Relaxed structures from a DFT study of Sb on Al's site at the I1 stacking fault on (0001) in AlN (P63mc)

They can include metastable forms and reference structures, such as a clean host or a free molecule. Learned potentials proposed many of the starting structures, and made any amorphous part.

A guest at one site (Al131N132Sb), relaxed in r2SCAN:
264
Lattice="9.3213 -5.3817 0 0 10.7633 0 -1.5536 0.8969 27.4203" pbc="T T T"
Al 7.767 -2.689 0.006
Al 7.769 2.692 0.006
Al 0 5.383 0.004
Al 3.108 5.382 0.006
Al 6.215 5.383 0.004
N 4.659 -2.689 1.886
N 7.769 -2.69 1.898
N 0.002 0.003 1.886
N 3.107 0.001 1.879
N 6.213 0.002 1.886
N 1.553 2.69 1.886
N 4.662 2.69 1.886
N 7.768 2.692 1.898
N 0 5.383 1.897
N 3.108 5.383 1.898
N 6.215 5.383 1.897
N 1.556 8.074 1.886
Al 7.771 -4.485 2.476
Al 3.108 -1.791 2.469
Al 6.212 -1.791 2.471
Al 1.556 0.897 2.47
Al 4.659 0.897 2.469
Al 7.766 0.897 2.476
Al 0.003 3.587 2.476
Al 3.107 3.586 2.471
Al 6.212 3.587 2.476
Al 1.554 6.282 2.476
Al 4.661 6.282 2.476
Al 0.003 8.972 2.471
N 7.769 -4.485 4.373
N 3.108 -1.792 4.369
N 6.214 -1.792 4.37
N 1.555 0.898 4.37
N 4.66 0.897 4.369
N 7.767 0.897 4.373
N 0.002 3.588 4.373
N 3.107 3.588 4.37
N 6.213 3.588 4.373
N 1.554 6.281 4.373
N 4.661 6.281 4.373
N 0.001 8.971 4.37
Al 4.661 -2.688 4.954
Al 7.768 -2.69 4.953
Al 0.002 0.001 4.955
Al 3.108 0.001 4.954
Al 6.213 0.001 4.954
Al 1.555 2.691 4.955
Al 4.66 2.691 4.954
Al 7.769 2.692 4.953
Al 0 5.383 4.954
Al 3.107 5.382 4.953
Al 6.215 5.383 4.954
Al 1.555 8.075 4.954
N 4.661 -2.689 6.851
N 7.768 -2.69 6.852
N 0.001 0.001 6.853
N 3.108 0.001 6.853
N 6.214 0.001 6.851
N 1.554 2.692 6.853
N 4.66 2.691 6.852
N 7.768 2.692 6.851
N 0 5.383 6.852
N 3.107 5.382 6.851
N 6.215 5.383 6.852
N 1.554 8.075 6.852
Al 7.767 -4.483 7.435
Al 3.108 -1.793 7.436
Al 6.215 -1.793 7.434
Al 1.554 0.898 7.435
Al 4.662 0.898 7.436
Al 7.768 0.898 7.433
Al 0 3.59 7.435
Al 3.108 3.59 7.436
Al 6.214 3.589 7.434
Al 1.554 6.28 7.434
Al 4.661 6.28 7.433
Al 0 8.97 7.436
N 7.766 -4.484 9.334
N 3.109 -1.794 9.335
N 6.216 -1.793 9.331
N 1.554 0.898 9.334
N 4.663 0.898 9.335
N 7.768 0.898 9.33
N 0 3.591 9.334
N 3.108 3.591 9.334
N 6.213 3.588 9.33
N 1.554 6.281 9.33
N 4.661 6.28 9.33
N -0.001 8.969 9.334
Al 4.665 -2.691 9.916
Al 7.768 -2.689 9.917
Al -0.001 0 9.913
Al 3.109 0 9.914
Al 6.218 -0.001 9.916
Al 1.554 2.694 9.913
Al 4.662 2.692 9.917
Al 7.764 2.69 9.916
Al 0.001 5.387 9.916
Al 3.107 5.387 9.916
Al 6.211 5.38 9.916
Al 1.554 8.073 9.917
N 4.67 -2.693 11.814
N 7.77 -2.691 11.816
N 3.11 0 11.812
N 6.222 -0.005 11.814
N 1.554 2.695 11.811
N 4.659 2.691 11.816
N 7.759 2.689 11.813
N 0.002 5.393 11.813
N 3.106 5.393 11.813
N 6.207 5.377 11.813
N 1.554 8.076 11.816
N -0.002 10.763 11.811
Al 3.118 -1.798 12.39
Al 6.219 -1.795 12.41
Al 1.554 0.898 12.382
Al 4.671 0.892 12.39
Al 7.768 0.898 12.409
Al 0.001 3.601 12.389
Al 3.107 3.601 12.389
Al 6.21 3.587 12.41
Al 1.554 6.285 12.41
Al 4.661 6.28 12.409
Al 7.758 6.274 12.389
Al -0.01 8.965 12.389
N 3.124 -1.802 14.296
N 6.218 -1.794 14.326
N 1.554 0.898 14.306
N 4.677 0.889 14.296
N 7.768 0.898 14.323
N 0.001 3.608 14.296
N 3.107 3.608 14.296
N 6.211 3.587 14.326
N 1.554 6.283 14.326
N 4.661 6.28 14.323
N 7.752 6.27 14.296
N -0.016 8.962 14.296
Al -0.025 1.81 14.84
Al 3.132 1.81 14.84
Al 1.554 9.839 14.84
Al 6.212 -3.587 14.927
Al 4.662 -0.896 14.921
Al 7.767 -0.893 14.927
Al 6.217 1.795 14.927
Al 1.554 4.487 14.921
Al 4.662 4.489 14.927
Al 7.767 4.485 14.921
Al -0.001 7.174 14.927
Al 3.109 7.174 14.927
N -0.117 1.863 16.71
N 3.224 1.863 16.71
N 1.554 9.732 16.71
N 6.198 -3.579 16.832
N 4.649 -0.889 16.832
N 7.753 -0.885 16.832
N 6.231 1.803 16.832
N 1.554 4.472 16.832
N 4.676 4.496 16.832
N 7.78 4.493 16.832
N -0.001 7.159 16.832
N 3.109 7.158 16.832
Al 6.206 -1.788 17.437
Al 4.7 0.903 17.438
Al 7.768 0.898 17.437
Al -0.023 3.62 17.438
Al 3.131 3.62 17.438
Al 6.223 3.594 17.437
Al 1.554 6.27 17.437
Al 4.661 6.28 17.437
Al 7.729 6.284 17.438
Al -0.015 8.935 17.438
Al 3.123 8.935 17.438
Sb 1.554 0.898 17.526
N 7.784 -4.471 19.337
N 6.204 -1.787 19.337
N 4.646 0.911 19.337
N 7.768 0.898 19.332
N -0.003 3.569 19.337
N 3.111 3.569 19.337
N 6.225 3.595 19.337
N 1.554 6.268 19.337
N 4.661 6.28 19.332
N 0.019 8.978 19.337
N 3.089 8.978 19.337
Al 6.211 -3.583 19.945
Al 7.763 -0.894 19.945
Al 6.218 1.799 19.945
Al 4.666 4.487 19.945
Al 0.002 7.172 19.945
Al 3.106 7.172 19.945
Al 4.647 -0.888 19.951
Al 1.554 4.47 19.951
Al 7.782 4.494 19.951
N 1.554 0.898 20.146
Al -0.038 1.817 20.095
Al 3.146 1.817 20.095
Al 1.554 9.823 20.095
N 4.657 -0.893 21.848
N 7.758 -0.882 21.839
N 6.232 1.797 21.839
N 1.554 4.48 21.848
N 4.671 4.499 21.839
N 7.773 4.488 21.848
N -0.006 7.161 21.839
N 3.114 7.161 21.839
N 6.198 7.179 21.839
N -0.106 1.856 21.968
N 3.214 1.856 21.968
N 1.554 9.744 21.968
Al 1.554 0.898 22.243
Al 6.215 -1.793 22.441
Al 7.768 0.898 22.444
Al 6.214 3.588 22.441
Al 1.554 6.28 22.441
Al 4.661 6.28 22.444
Al 4.698 0.897 22.487
Al -0.017 3.621 22.487
Al 3.125 3.621 22.487
Al 7.732 6.279 22.487
Al -0.019 8.939 22.487
Al 3.127 8.939 22.487
N 6.221 -1.796 24.338
N 1.554 0.898 24.275
N 7.768 0.898 24.342
N 6.209 3.585 24.338
N 1.554 6.286 24.338
N 4.661 6.28 24.342
N 3.129 -1.806 24.37
N 4.683 0.886 24.37
N 0 3.614 24.37
N 3.108 3.614 24.37
N 7.746 6.267 24.37
N -0.021 8.958 24.37
Al 6.209 -3.585 24.945
Al 1.554 -0.88 24.888
Al 4.671 -0.902 24.949
Al 7.764 -0.892 24.945
Al 0.014 1.787 24.888
Al 3.094 1.787 24.888
Al 6.22 1.796 24.945
Al 1.554 4.498 24.95
Al 4.665 4.49 24.945
Al 7.758 4.48 24.949
Al -0.001 7.171 24.945
Al 3.109 7.171 24.945
N 6.21 -3.583 26.837
N 1.554 -0.895 26.807
N 4.665 -0.898 26.84
N 7.763 -0.894 26.837
N 0.002 1.794 26.806
N 3.106 1.794 26.807
N 6.219 1.798 26.837
N 1.554 4.49 26.84
N 4.666 4.488 26.837
N 7.764 4.483 26.84
N 0.001 7.171 26.837
N 3.107 7.171 26.837
Al 3.102 -1.791 27.406
Al -1.549 0.901 27.406
Al 1.554 0.898 27.394
Al 4.657 0.901 27.406
Al 0 3.583 27.406
Al 3.108 3.583 27.406
Al 0.006 8.973 27.406

A guest at one site (Al131N132Sb), relaxed in r2SCAN:
264
Lattice="9.3213 -5.3817 0 0 10.7633 0 -1.5536 0.8969 27.4203" pbc="T T T"
Al 7.782 -2.7 0.002
Al 4.646 2.681 0.002
Al 1.554 8.088 0.002
Al 3.146 -0.023 0.146
Al 1.554 2.734 0.146
Al 9.283 5.358 0.146
N 1.554 0.896 0.198
N 7.772 -2.695 1.899
N 6.231 -0.003 1.89
N 4.656 2.687 1.899
N 7.758 2.676 1.89
N -0.007 5.396 1.89
N 3.114 5.396 1.89
N 6.197 5.378 1.89
N 1.554 8.077 1.899
N 4.671 8.058 1.89
N 3.214 -0.063 2.019
N 1.554 2.813 2.018
N -0.107 10.7 2.019
Al 1.554 0.896 2.293
Al 6.214 -1.795 2.492
Al 4.697 0.897 2.538
Al 7.768 0.896 2.495
Al -0.019 3.618 2.538
Al 3.126 3.618 2.538
Al 6.215 3.587 2.492
Al 1.554 6.277 2.492
Al 4.661 6.277 2.495
Al 7.731 6.278 2.538
Al -0.017 8.936 2.538
Al 3.125 8.936 2.538
N 1.554 0.896 4.325
N 6.208 -1.792 4.389
N 4.682 0.908 4.421
N 7.768 0.896 4.393
N -0.021 3.599 4.421
N 3.129 3.599 4.421
N 6.22 3.59 4.389
N 1.554 6.271 4.389
N 4.661 6.277 4.393
N 7.746 6.29 4.421
N 0 8.943 4.421
N 3.107 8.943 4.421
Al 0.014 0.007 4.939
Al 3.093 0.007 4.939
Al 1.554 2.674 4.939
Al 7.758 -2.686 5
Al 6.22 -0.003 4.996
Al 4.671 2.696 5
Al 7.764 2.686 4.996
Al -0.001 5.386 4.996
Al 3.108 5.386 4.996
Al 6.209 5.379 4.996
Al 1.554 8.059 5
Al 4.665 8.067 4.996
N 4.666 -2.694 6.888
N 7.764 -2.69 6.891
N 0.001 0 6.857
N 3.106 0 6.858
N 6.219 -0.005 6.888
N 1.554 2.688 6.857
N 4.665 2.692 6.891
N 7.762 2.688 6.888
N 0.001 5.386 6.888
N 3.106 5.386 6.888
N 6.21 5.377 6.888
N 1.554 8.067 6.891
Al 1.554 0.896 7.445
Al 3.108 -1.789 7.456
Al 6.215 -1.796 7.477
Al 4.656 0.892 7.456
Al 7.768 0.896 7.475
Al 0.005 3.584 7.457
Al 3.102 3.584 7.456
Al 6.214 3.586 7.477
Al 1.554 6.278 7.477
Al 4.661 6.277 7.475
Al 7.772 6.274 7.457
Al -0.001 8.974 7.456
N 3.108 -1.793 9.357
N 6.214 -1.795 9.37
N 1.553 0.896 9.35
N 4.659 0.894 9.357
N 7.768 0.896 9.369
N 0.002 3.586 9.357
N 3.105 3.586 9.357
N 6.215 3.587 9.37
N 1.554 6.277 9.37
N 4.661 6.277 9.369
N 7.769 6.276 9.357
N -0.001 8.97 9.357
Al 4.659 -2.69 9.947
Al 7.77 -2.693 9.943
Al 0.002 0 9.941
Al 3.105 0 9.941
Al 6.212 0 9.947
Al 1.554 2.688 9.941
Al 4.658 2.688 9.942
Al 7.77 2.691 9.947
Al 0 5.378 9.948
Al 3.107 5.378 9.947
Al 6.217 5.382 9.948
Al 1.553 8.074 9.942
N 4.66 -2.691 11.844
N 7.769 -2.693 11.842
N 0.001 0 11.841
N 3.106 0 11.84
N 6.213 0 11.844
N 1.553 2.689 11.841
N 4.66 2.69 11.841
N 7.769 2.69 11.844
N 0 5.379 11.845
N 3.108 5.379 11.844
N 6.216 5.382 11.845
N 1.553 8.072 11.841
Al 7.769 -4.486 12.427
Al 3.106 -1.794 12.425
Al 6.215 -1.795 12.426
Al 1.553 0.896 12.427
Al 4.659 0.896 12.425
Al 7.768 0.895 12.426
Al 0.001 3.585 12.427
Al 3.107 3.585 12.426
Al 6.214 3.587 12.425
Al 1.554 6.277 12.425
Al 4.661 6.278 12.426
Al 0.001 8.969 12.426
N 7.769 -4.486 14.34
N 3.106 -1.794 14.336
N 6.215 -1.795 14.338
N 1.553 0.896 14.339
N 4.66 0.896 14.336
N 7.768 0.895 14.337
N 0 3.586 14.34
N 3.107 3.586 14.338
N 6.214 3.587 14.336
N 1.554 6.277 14.336
N 4.661 6.278 14.337
N 0 8.969 14.338
Al 1.554 -0.898 14.935
Al 4.66 -0.898 14.931
Al 7.768 -0.898 14.934
Al 0 1.793 14.937
Al 3.107 1.792 14.935
Al 6.214 1.793 14.932
Al 1.554 4.484 14.934
Al 4.661 4.484 14.931
Al 7.767 4.483 14.934
Al 0 7.174 14.931
Al 3.107 7.175 14.932
Al 6.214 7.174 14.934
N 1.555 -0.898 16.833
N 4.66 -0.898 16.826
N 7.768 -0.897 16.832
N 0 1.793 16.838
N 3.108 1.792 16.833
N 6.214 1.793 16.828
N 1.554 4.485 16.832
N 4.662 4.484 16.826
N 7.767 4.483 16.832
N 0 7.173 16.826
N 3.107 7.175 16.828
N 6.213 7.174 16.832
Al 3.11 -1.797 17.413
Al 6.212 -1.793 17.41
Al 1.556 0.895 17.416
Al 4.664 0.894 17.413
Al 7.768 0.899 17.413
Al 0 3.589 17.415
Al 3.11 3.588 17.41
Al 6.211 3.585 17.413
Al 1.554 6.281 17.413
Al 4.658 6.276 17.413
Al 7.766 6.276 17.415
Al 0 8.965 17.41
N 6.209 -1.792 19.304
N 1.558 0.893 19.318
N 4.666 0.893 19.311
N 7.768 0.902 19.31
N 0 3.592 19.318
N 3.113 3.59 19.304
N 6.209 3.583 19.311
N 1.554 6.284 19.311
N 4.655 6.275 19.311
N 7.764 6.275 19.318
N 0 8.962 19.304
N 3.113 8.965 19.311
Al 4.66 -0.897 19.905
Al 7.756 -0.89 19.886
Al 0 1.793 19.883
Al 3.12 1.799 19.886
Al 6.214 1.793 19.906
Al 1.565 4.491 19.886
Al 4.662 4.484 19.905
Al 7.767 4.47 19.886
Al 0 7.173 19.905
Al 3.107 7.174 19.906
Al 6.202 7.18 19.886
Al 1.555 9.852 19.886
N 4.658 -0.897 21.808
N 7.75 -0.887 21.779
N 0 1.793 21.79
N 3.125 1.803 21.779
N 6.214 1.793 21.806
N 1.572 4.494 21.779
N 4.663 4.485 21.808
N 7.768 4.463 21.779
N 0 7.172 21.808
N 3.107 7.174 21.806
N 6.196 7.185 21.779
N 1.554 9.844 21.779
Al 1.579 0.881 22.304
Al 0 3.616 22.304
Al 7.742 6.263 22.304
Al 6.213 -1.794 22.393
Al 4.664 0.896 22.399
Al 7.766 0.899 22.399
Al 3.108 3.587 22.393
Al 6.213 3.584 22.399
Al 1.555 6.281 22.399
Al 4.657 6.278 22.399
Al 0 8.967 22.393
Al 3.109 8.965 22.399
N 1.67 0.829 24.178
N 0 3.722 24.177
N 7.651 6.21 24.178
N 6.226 -1.802 24.304
N 4.677 0.888 24.303
N 7.766 0.914 24.303
N 3.095 3.58 24.304
N 6.199 3.576 24.303
N 1.555 6.296 24.303
N 4.644 6.27 24.303
N 0 8.982 24.304
N 3.122 8.958 24.303
Al 4.669 -0.903 24.909
Al 7.754 -0.863 24.908
Al 3.145 1.788 24.909
Al 6.214 1.793 24.909
Al 1.568 4.519 24.908
Al 4.652 4.479 24.909
Al 7.744 4.453 24.909
Al 0 7.184 24.909
Al 3.107 7.174 24.909
Al 6.177 7.169 24.909
Al 1.577 9.835 24.909
Sb 0 1.793 24.994
N 1.557 -0.878 26.808
N 4.671 -0.904 26.809
N 7.787 -0.905 26.808
N 3.091 1.78 26.808
N 6.214 1.793 26.804
N 1.535 4.476 26.808
N 4.65 4.477 26.809
N 7.765 4.504 26.808
N 0 7.187 26.809
N 3.107 7.174 26.804
N 6.23 7.162 26.808
Al 3.112 -1.796 27.416
Al 4.664 0.892 27.416
Al 6.209 3.585 27.417
Al -1.552 6.282 27.416
Al 1.552 6.282 27.416
Al 4.657 6.274 27.416

A guest at one site (Al131N132Sb), relaxed in r2SCAN:
264
Lattice="9.3213 -5.3817 0 0 10.7633 0 -1.5536 0.8969 27.4203" pbc="T T T"
Sb 0.002 -0.001 0.064
N 4.652 -2.685 1.879
N 7.766 -2.711 1.878
N 3.093 0.012 1.878
N 6.216 -0.001 1.874
N 1.558 2.67 1.878
N 4.673 2.696 1.879
N 7.788 2.697 1.878
N 0.002 5.369 1.879
N 3.109 5.381 1.874
N 6.232 5.394 1.878
N 1.536 8.079 1.878
Al 3.094 -1.786 2.492
Al 6.211 -1.793 2.487
Al 4.666 0.9 2.487
Al 7.771 0.892 2.487
Al 0.002 3.571 2.492
Al 3.113 3.588 2.487
Al 6.23 3.595 2.492
Al 1.554 6.273 2.487
Al 4.659 6.282 2.487
Al 7.731 -4.463 2.637
Al 1.593 0.919 2.637
Al 0.002 8.925 2.637
N 0.001 -0.001 2.689
N 3.104 -1.792 4.39
N 6.205 -1.781 4.38
N 4.679 0.898 4.38
N 7.763 0.881 4.38
N 0.002 3.582 4.39
N 3.119 3.601 4.38
N 6.22 3.59 4.39
N 1.562 6.262 4.38
N 4.645 6.28 4.38
N 7.662 -4.424 4.509
N 1.662 0.958 4.509
N 0.002 8.845 4.509
Al 0.002 -0.001 4.784
Al 4.663 -2.692 4.982
Al 7.752 -2.659 5.029
Al 3.145 -0.001 5.029
Al 6.216 -0.001 4.985
Al 1.573 2.722 5.029
Al 4.662 2.69 4.982
Al 7.75 2.659 5.029
Al 0.002 5.382 4.982
Al 3.109 5.381 4.985
Al 6.179 5.38 5.029
Al 1.574 8.041 5.029
N 0.002 -0.001 6.816
N 4.668 -2.695 6.88
N 7.769 -2.666 6.911
N 3.13 -0.013 6.911
N 6.216 -0.001 6.883
N 1.555 2.715 6.911
N 4.656 2.687 6.88
N 7.748 2.678 6.911
N 0.002 5.388 6.88
N 3.109 5.381 6.883
N 6.194 5.369 6.911
N 1.577 8.059 6.911
Al 7.783 -4.493 7.43
Al 1.542 0.889 7.43
Al 0.002 8.985 7.43
Al 3.119 -1.8 7.491
Al 6.212 -1.791 7.486
Al 4.668 0.898 7.486
Al 7.768 0.891 7.486
Al 0.002 3.599 7.491
Al 3.113 3.591 7.486
Al 6.206 3.581 7.491
Al 1.557 6.273 7.486
Al 4.657 6.28 7.486
N 7.771 -4.486 9.348
N 1.554 0.896 9.348
N 0.002 8.97 9.348
N 3.113 -1.797 9.381
N 6.211 -1.792 9.378
N 4.667 0.9 9.378
N 7.77 0.891 9.378
N 0.002 3.592 9.381
N 3.114 3.589 9.378
N 6.212 3.585 9.381
N 1.554 6.272 9.378
N 4.658 6.282 9.378
Al 7.769 -2.697 9.947
Al 0.002 -0.001 9.936
Al 3.104 0.003 9.947
Al 1.556 2.685 9.947
Al 7.775 2.692 9.947
Al 6.22 5.384 9.947
Al 1.55 8.074 9.947
Al 4.662 -2.691 9.967
Al 6.216 -0.001 9.966
Al 4.663 2.691 9.967
Al 0.002 5.38 9.967
Al 3.109 5.381 9.966
N 7.769 -2.693 11.848
N 0.002 0 11.841
N 3.107 0.001 11.848
N 1.556 2.688 11.848
N 7.771 2.691 11.848
N 6.217 5.383 11.848
N 1.553 8.072 11.848
N 4.663 -2.692 11.86
N 6.216 -0.001 11.86
N 4.662 2.69 11.86
N 0.002 5.381 11.86
N 3.109 5.381 11.86
Al 7.771 -4.486 12.432
Al 3.106 -1.793 12.434
Al 6.218 -1.796 12.439
Al 1.553 0.895 12.432
Al 4.66 0.895 12.438
Al 7.77 0.899 12.439
Al 0.002 3.584 12.434
Al 3.107 3.586 12.439
Al 6.218 3.589 12.434
Al 1.555 6.28 12.438
Al 4.665 6.277 12.439
Al 0.002 8.971 12.432
N 7.77 -4.486 14.345
N 3.108 -1.794 14.346
N 6.217 -1.795 14.349
N 1.554 0.896 14.345
N 4.661 0.896 14.349
N 7.769 0.897 14.349
N 0.002 3.586 14.346
N 3.108 3.587 14.349
N 6.217 3.588 14.346
N 1.555 6.279 14.349
N 4.664 6.277 14.349
N 0.001 8.97 14.345
Al 6.218 -3.589 14.945
Al 1.555 -0.897 14.942
Al 4.663 -0.899 14.943
Al 7.77 -0.897 14.944
Al 0.001 1.793 14.943
Al 3.107 1.792 14.943
Al 6.215 1.794 14.943
Al 1.554 4.485 14.943
Al 4.663 4.483 14.944
Al 7.77 4.485 14.943
Al 0.002 7.177 14.943
Al 3.11 7.175 14.943
N 6.217 -3.589 16.843
N 1.555 -0.897 16.84
N 4.663 -0.898 16.839
N 7.77 -0.898 16.841
N 0.001 1.793 16.842
N 3.108 1.792 16.839
N 6.215 1.794 16.839
N 1.554 4.484 16.839
N 4.663 4.484 16.841
N 7.77 4.485 16.842
N 0.002 7.176 16.839
N 3.11 7.175 16.839
Al 7.77 -4.486 17.427
Al 3.109 -1.795 17.421
Al 6.216 -1.794 17.424
Al 1.555 0.896 17.424
Al 4.662 0.896 17.421
Al 7.77 0.897 17.42
Al 0.002 3.587 17.424
Al 3.108 3.587 17.42
Al 6.216 3.587 17.424
Al 1.555 6.278 17.421
Al 4.662 6.278 17.424
Al 0.002 8.969 17.424
N 7.77 -4.485 19.328
N 3.11 -1.795 19.317
N 6.215 -1.794 19.322
N 1.556 0.897 19.323
N 4.662 0.896 19.318
N 7.77 0.898 19.316
N 0.003 3.588 19.323
N 3.108 3.587 19.316
N 6.216 3.586 19.323
N 1.555 6.278 19.318
N 4.661 6.279 19.322
N 0.002 8.968 19.323
Al 6.214 -3.587 19.906
Al 1.558 -0.899 19.9
Al 4.659 -0.896 19.904
Al 7.77 -0.894 19.9
Al 0.004 1.795 19.906
Al 3.112 1.795 19.904
Al 6.216 1.79 19.904
Al 1.558 4.486 19.904
Al 4.66 4.482 19.9
Al 7.77 4.481 19.906
Al 0.002 7.172 19.904
Al 3.106 7.177 19.904
N 6.212 -3.586 21.808
N 1.561 -0.901 21.795
N 4.657 -0.894 21.801
N 7.77 -0.891 21.795
N 0.006 1.796 21.809
N 3.114 1.796 21.801
N 6.216 1.787 21.801
N 1.561 4.487 21.801
N 4.657 4.481 21.795
N 7.77 4.479 21.809
N 0.002 7.169 21.801
N 3.103 7.178 21.801
Al 7.77 -4.485 22.374
Al 3.11 -1.795 22.396
Al 6.215 -1.781 22.377
Al 1.568 0.89 22.377
Al 4.662 0.896 22.396
Al 7.77 0.898 22.395
Al 0.003 3.601 22.377
Al 3.108 3.587 22.395
Al 6.205 3.579 22.377
Al 1.555 6.278 22.396
Al 4.65 6.272 22.377
Al 0.013 8.961 22.377
N 7.77 -4.485 24.281
N 3.111 -1.796 24.299
N 6.216 -1.774 24.269
N 1.574 0.886 24.269
N 4.662 0.896 24.297
N 7.77 0.899 24.299
N 0.002 3.608 24.269
N 3.106 3.586 24.299
N 6.198 3.577 24.269
N 1.555 6.278 24.297
N 4.644 6.268 24.269
N 0.02 8.958 24.269
Al 6.191 -3.574 24.795
Al 0.027 1.808 24.794
Al 7.77 4.455 24.794
Al 1.557 -0.898 24.884
Al 4.661 -0.895 24.889
Al 7.77 -0.896 24.884
Al 3.112 1.793 24.889
Al 6.214 1.79 24.889
Al 1.557 4.487 24.889
Al 4.661 4.483 24.884
Al 0.004 7.172 24.889
Al 3.105 7.175 24.889
N 6.1 -3.521 26.668
N 0.118 1.861 26.668
N 7.769 4.35 26.668
N 1.543 -0.891 26.794
N 4.647 -0.887 26.794
N 7.77 -0.911 26.794
N 3.126 1.801 26.794
N 6.214 1.775 26.794
N 1.571 4.495 26.794
N 4.674 4.491 26.794
N 0.003 7.157 26.794
N 3.092 7.183 26.794
Al 3.1 -1.79 27.4
Al 6.193 -1.764 27.399
Al 1.593 0.902 27.399
Al 4.662 0.896 27.399
Al 0.025 3.617 27.399
Al 3.117 3.592 27.4
Al 6.202 3.552 27.399
Al -1.552 6.268 27.4
Al 1.555 6.278 27.399
Al 4.625 6.283 27.399
Al 0.016 8.934 27.399
